Relaxed structures from a DFT study of CH3CH2CHC adsorbed on Al/Rh-terminated RhAl(110)

They can include metastable forms and reference structures, such as a clean host or a free molecule. Learned potentials proposed many of the starting structures, and made any amorphous part.

A slab (Al32C4H6Rh32), relaxed in rev-vdW-DF2 with the first 32 atoms held:
74
Lattice="10.3569 0 0 -3.4523 9.7646 0 0 0 25" pbc="T T F"
Rh 0.863 1.221 6
Al 3.452 1.221 6
Rh 6.042 1.221 6
Al 8.631 1.221 6
Al 0 3.662 6
Rh 2.589 3.662 6
Al 5.178 3.662 6
Rh 7.768 3.662 6
Rh -0.863 6.103 6
Al 1.726 6.103 6
Rh 4.315 6.103 6
Al 6.905 6.103 6
Al -1.726 8.544 6
Rh 0.863 8.544 6
Al 3.452 8.544 6
Rh 6.042 8.544 6
Al 0 0 8.114
Rh 2.589 0 8.114
Al 5.178 0 8.114
Rh 7.768 0 8.114
Rh -0.863 2.441 8.114
Al 1.726 2.441 8.114
Rh 4.315 2.441 8.114
Al 6.905 2.441 8.114
Al -1.726 4.882 8.114
Rh 0.863 4.882 8.114
Al 3.452 4.882 8.114
Rh 6.042 4.882 8.114
Rh -2.589 7.324 8.114
Al 0 7.324 8.114
Rh 2.589 7.324 8.114
Al 5.179 7.324 8.114
Rh 0.873 1.212 10.183
Al 3.452 1.22 10.246
Rh 6.039 1.237 10.206
Al 8.641 1.214 10.244
Rh 2.588 3.649 10.192
Al -0.004 3.662 10.234
Al 5.168 3.67 10.246
Rh 7.752 3.66 10.205
Rh -0.874 6.106 10.187
Al 1.719 6.107 10.247
Rh 4.327 6.108 10.193
Al 6.905 6.101 10.248
Al 3.452 8.548 10.235
Rh 6.052 8.538 10.185
Rh 0.857 8.553 10.186
Al -1.725 8.543 10.256
Rh -0.832 2.448 12.237
Rh 0.825 4.889 12.246
Rh 2.57 7.357 12.246
Rh 4.319 9.739 12.241
Rh 2.603 0.029 12.261
Rh 4.314 2.556 12.333
Rh 5.932 4.839 12.337
Rh 7.744 7.3 12.262
Al -0.001 0.002 12.413
Al 5.179 0.046 12.434
Al 8.589 4.864 12.449
Al 3.353 4.95 12.424
Al -0.01 7.33 12.422
Al 7.023 2.369 12.487
Al 1.739 2.462 12.48
Al 5.162 7.306 12.475
C 5.634 3.328 13.729
C 6.104 2.992 14.952
H 4.901 1.25 15.228
H 7.319 0.48 15.316
H 6.859 3.645 15.417
C 5.663 1.821 15.784
C 6.834 0.924 16.201
H 5.163 2.217 16.687
H 6.485 0.105 16.845
H 7.598 1.494 16.751

A slab (Al32C4H6Rh32), relaxed in rev-vdW-DF2 with the first 32 atoms held:
74
Lattice="10.3569 0 0 -3.4523 9.7646 0 0 0 25" pbc="T T F"
Rh 0.863 1.221 6
Al 3.452 1.221 6
Rh 6.042 1.221 6
Al 8.631 1.221 6
Al 0 3.662 6
Rh 2.589 3.662 6
Al 5.178 3.662 6
Rh 7.768 3.662 6
Rh -0.863 6.103 6
Al 1.726 6.103 6
Rh 4.315 6.103 6
Al 6.905 6.103 6
Al -1.726 8.544 6
Rh 0.863 8.544 6
Al 3.452 8.544 6
Rh 6.042 8.544 6
Al 0 0 8.114
Rh 2.589 0 8.114
Al 5.178 0 8.114
Rh 7.768 0 8.114
Rh -0.863 2.441 8.114
Al 1.726 2.441 8.114
Rh 4.315 2.441 8.114
Al 6.905 2.441 8.114
Al -1.726 4.882 8.114
Rh 0.863 4.882 8.114
Al 3.452 4.882 8.114
Rh 6.042 4.882 8.114
Rh -2.589 7.324 8.114
Al 0 7.324 8.114
Rh 2.589 7.324 8.114
Al 5.179 7.324 8.114
Rh 0.875 1.212 10.183
Rh 6.029 1.219 10.188
Al 8.639 1.212 10.24
Al 0.006 3.661 10.233
Rh 2.619 3.663 10.219
Rh 7.776 3.669 10.186
Rh -0.872 6.107 10.182
Al 1.718 6.106 10.244
Rh 4.316 6.084 10.226
Al 6.903 6.103 10.233
Al 3.455 8.539 10.23
Rh 6.049 8.533 10.181
Rh 0.846 8.554 10.182
Al 3.454 1.221 10.254
Al 5.189 3.666 10.259
Al -1.73 8.537 10.259
Rh -0.824 2.419 12.243
Rh 0.82 4.88 12.239
Rh 2.566 7.369 12.232
Rh 4.338 9.732 12.238
Rh 2.596 0.006 12.267
Rh 4.438 2.409 12.341
Rh 6.087 4.769 12.345
Rh 7.738 7.271 12.258
Al 7.01 2.367 12.398
Al 1.752 2.462 12.374
Al -0.017 7.313 12.415
Al 5.165 7.29 12.445
Al 6.906 9.73 12.425
Al 5.21 0.001 12.455
Al 8.627 4.851 12.488
Al 3.303 5.017 12.565
C 4.626 4.091 13.668
C 4.705 3.068 14.601
H 3.111 0.682 14.904
H 5.698 2.733 14.945
H 2.64 3.128 15.187
C 3.59 2.703 15.555
C 3.448 1.206 15.82
H 4.406 0.757 16.124
H 3.807 3.214 16.513
H 2.711 1.013 16.613

A slab (Al32C4H6Rh32), relaxed in rev-vdW-DF2 with the first 32 atoms held:
74
Lattice="10.3569 0 0 -3.4523 9.7646 0 0 0 25" pbc="T T F"
Rh 0.863 1.221 6
Al 3.452 1.221 6
Rh 6.042 1.221 6
Al 8.631 1.221 6
Al 0 3.662 6
Rh 2.589 3.662 6
Al 5.178 3.662 6
Rh 7.768 3.662 6
Rh -0.863 6.103 6
Al 1.726 6.103 6
Rh 4.315 6.103 6
Al 6.905 6.103 6
Al -1.726 8.544 6
Rh 0.863 8.544 6
Al 3.452 8.544 6
Rh 6.042 8.544 6
Al 0 0 8.114
Rh 2.589 0 8.114
Al 5.178 0 8.114
Rh 7.768 0 8.114
Rh -0.863 2.441 8.114
Al 1.726 2.441 8.114
Rh 4.315 2.441 8.114
Al 6.905 2.441 8.114
Al -1.726 4.882 8.114
Rh 0.863 4.882 8.114
Al 3.452 4.882 8.114
Rh 6.042 4.882 8.114
Rh -2.589 7.324 8.114
Al 0 7.324 8.114
Rh 2.589 7.324 8.114
Al 5.179 7.324 8.114
Rh 0.864 1.233 10.193
Al 3.457 1.222 10.235
Rh 6.058 1.223 10.204
Al 8.641 1.214 10.245
Rh 7.771 3.646 10.205
Al -0.002 3.662 10.247
Rh 2.58 3.67 10.184
Al 5.17 3.668 10.245
Rh -0.857 6.094 10.187
Rh 4.305 6.109 10.184
Al 6.905 6.098 10.236
Al -1.72 8.539 10.247
Rh 0.873 8.541 10.186
Al 3.451 8.543 10.244
Rh 6.031 8.538 10.192
Al 1.725 6.103 10.257
Rh 4.291 2.437 12.239
Rh 6.037 4.909 12.24
Rh -2.57 7.289 12.246
Rh -0.825 9.759 12.245
Rh 7.875 0.035 12.327
Rh 9.491 2.325 12.335
Rh 0.848 4.853 12.262
Rh 2.612 7.348 12.261
Al 5.221 0.019 12.44
Al 8.626 4.835 12.45
Al 3.454 4.881 12.416
Al 0.01 7.317 12.422
Al -3.356 9.695 12.42
Al 1.717 2.422 12.475
Al 6.798 2.52 12.502
Al 5.194 7.34 12.477
C 8.178 1.53 13.733
C 7.792 1.773 15.003
H 6.303 0.252 15.166
H 8.195 2.66 15.512
C 6.933 0.862 15.834
H 4.968 9.051 16.063
H 6.269 1.465 16.475
C 4.343 9.694 16.7
H 3.706 9.051 17.324
H 8.46 0.501 17.365

A slab (Al32C4H6Rh32), relaxed in rev-vdW-DF2 with the first 32 atoms held:
74
Lattice="10.3569 0 0 -3.4523 9.7646 0 0 0 25" pbc="T T F"
Rh 0.863 1.221 6
Al 3.452 1.221 6
Rh 6.042 1.221 6
Al 8.631 1.221 6
Al 0 3.662 6
Rh 2.589 3.662 6
Al 5.178 3.662 6
Rh 7.768 3.662 6
Rh -0.863 6.103 6
Al 1.726 6.103 6
Rh 4.315 6.103 6
Al 6.905 6.103 6
Al -1.726 8.544 6
Rh 0.863 8.544 6
Al 3.452 8.544 6
Rh 6.042 8.544 6
Al 0 0 8.114
Rh 2.589 0 8.114
Al 5.178 0 8.114
Rh 7.768 0 8.114
Rh -0.863 2.441 8.114
Al 1.726 2.441 8.114
Rh 4.315 2.441 8.114
Al 6.905 2.441 8.114
Al -1.726 4.882 8.114
Rh 0.863 4.882 8.114
Al 3.452 4.882 8.114
Rh 6.042 4.882 8.114
Rh -2.589 7.324 8.114
Al 0 7.324 8.114
Rh 2.589 7.324 8.114
Al 5.179 7.324 8.114
Rh 0.877 1.213 10.183
Rh 6.028 1.22 10.191
Al 8.641 1.212 10.239
Al 0.008 3.66 10.231
Rh 2.619 3.661 10.22
Rh 7.775 3.669 10.186
Rh -0.871 6.107 10.183
Al 1.718 6.106 10.243
Rh 4.318 6.083 10.225
Al 6.905 6.103 10.234
Al 3.454 8.538 10.229
Rh 6.049 8.533 10.181
Rh 0.847 8.554 10.181
Al 3.456 1.224 10.261
Al 5.187 3.664 10.263
Al -1.73 8.537 10.257
Rh -0.82 2.421 12.241
Rh 0.821 4.875 12.237
Rh 2.569 7.368 12.231
Rh 4.336 9.732 12.235
Rh 2.592 0.001 12.263
Rh 6.095 4.768 12.347
Rh 7.74 7.274 12.259
Rh 4.447 2.407 12.361
Al 7.017 2.371 12.392
Al 1.758 2.456 12.394
Al -0.013 7.311 12.417
Al 5.167 7.287 12.445
Al 6.905 9.732 12.422
Al 8.628 4.851 12.487
Al 3.307 5.008 12.533
Al 1.748 9.761 12.454
C 4.63 4.11 13.666
C 4.644 3.13 14.647
H 6.77 2.894 14.949
H 3.676 2.879 15.107
H 5.833 0.558 15.202
C 5.823 2.719 15.493
C 5.754 1.29 16.023
H 5.85 3.42 16.352
H 4.803 1.105 16.544
H 6.575 1.091 16.726

A slab (Al32C4H6Rh32), relaxed in rev-vdW-DF2 with the first 32 atoms held:
74
Lattice="10.3569 0 0 -3.4523 9.7646 0 0 0 25" pbc="T T F"
Rh 0.863 1.221 6
Al 3.452 1.221 6
Rh 6.042 1.221 6
Al 8.631 1.221 6
Al 0 3.662 6
Rh 2.589 3.662 6
Al 5.178 3.662 6
Rh 7.768 3.662 6
Rh -0.863 6.103 6
Al 1.726 6.103 6
Rh 4.315 6.103 6
Al 6.905 6.103 6
Al -1.726 8.544 6
Rh 0.863 8.544 6
Al 3.452 8.544 6
Rh 6.042 8.544 6
Al 0 0 8.114
Rh 2.589 0 8.114
Al 5.178 0 8.114
Rh 7.768 0 8.114
Rh -0.863 2.441 8.114
Al 1.726 2.441 8.114
Rh 4.315 2.441 8.114
Al 6.905 2.441 8.114
Al -1.726 4.882 8.114
Rh 0.863 4.882 8.114
Al 3.452 4.882 8.114
Rh 6.042 4.882 8.114
Rh -2.589 7.324 8.114
Al 0 7.324 8.114
Rh 2.589 7.324 8.114
Al 5.179 7.324 8.114
Rh 0.874 1.217 10.187
Al 3.451 1.222 10.247
Rh 6.03 1.215 10.193
Al 8.638 1.216 10.247
Al 0.004 3.662 10.236
Rh 2.605 3.664 10.205
Al 5.188 3.654 10.245
Rh 7.77 3.674 10.192
Rh -0.872 6.111 10.184
Al 1.717 6.109 10.245
Rh 4.319 6.087 10.204
Al 6.905 6.105 10.245
Al 3.453 8.54 10.235
Rh 6.048 8.536 10.186
Rh 0.852 8.55 10.184
Al -1.727 8.545 10.257
Rh -0.825 2.435 12.246
Rh 0.835 4.878 12.239
Rh 2.585 7.349 12.238
Rh 4.334 9.731 12.245
Rh 2.612 0.025 12.261
Rh 4.424 2.483 12.335
Rh 6.045 4.769 12.328
Rh 7.752 7.295 12.261
Al 7.003 2.373 12.421
Al 1.769 2.462 12.449
Al 0.002 7.322 12.416
Al 5.174 7.276 12.44
Al -3.443 9.757 12.422
Al 5.194 0.016 12.475
Al 8.62 4.862 12.478
Al 3.339 4.958 12.501
C 4.734 3.987 13.73
C 4.344 4.287 14.988
H 5.313 6.182 15.16
H 3.631 3.615 15.488
C 4.893 5.409 15.824
H 6.835 4.496 16.194
H 4.074 5.866 16.405
C 5.993 4.904 16.771
H 5.617 4.111 17.434
H 6.367 5.726 17.397
